Relaxed structures: Fm-3m Al(100) on Fm-3m Pt(100)

1 cell of Al(100) on 1 of Pt(100), with [01-1] along [011]; the film is strained by −1.1% and −1.1% in the plane and +1.4% along its normal. The learned potential PET-MAD placed the film on the substrate, for up to three pairs of terminations. DFT then relaxed up to 6 Å on each side of the interface, with the rest of the substrate held and the rest of the film rigid, and the same atoms of each slab alone.

The interface (Al6Pt6), relaxed in r2SCAN+rVV10:
12
Lattice="2.7828 0 0 0 2.7828 0 0 0 35.84" pbc="T T F"
Pt 1.392 1.393 7.109
Pt 0 0 9.021
Pt 1.39 1.391 10.982
Pt 2.782 0 12.927
Pt 1.391 1.391 14.885
Pt 0.001 2.782 16.982
Al 1.393 1.391 18.614
Al 0.002 2.782 20.642
Al 1.394 1.391 22.639
Al 0.003 2.782 24.612
Al 1.392 1.39 26.644
Al 0.001 2.78 28.69

The slab of Fm-3m Pt(100) alone (Pt6), relaxed in r2SCAN+rVV10:
6
Lattice="2.7828 0 0 0 2.7828 0 0 0 23.04" pbc="T T F"
Pt 1.392 1.393 6.669
Pt 0 0 8.581
Pt 1.39 1.391 10.543
Pt 0 0 12.486
Pt 1.392 1.392 14.434
Pt 0.001 0 16.361

The strained slab of Fm-3m Al(100) alone (Al6), relaxed in r2SCAN+rVV10:
6
Lattice="2.7828 0 0 0 2.7828 0 0 0 24" pbc="T T F"
Al 1.397 1.391 7.111
Al 0.006 0 9.08
Al 1.397 1.392 10.997
Al 0.006 0.001 13.016
Al 1.395 1.391 15.048
Al 0.004 2.781 17.094
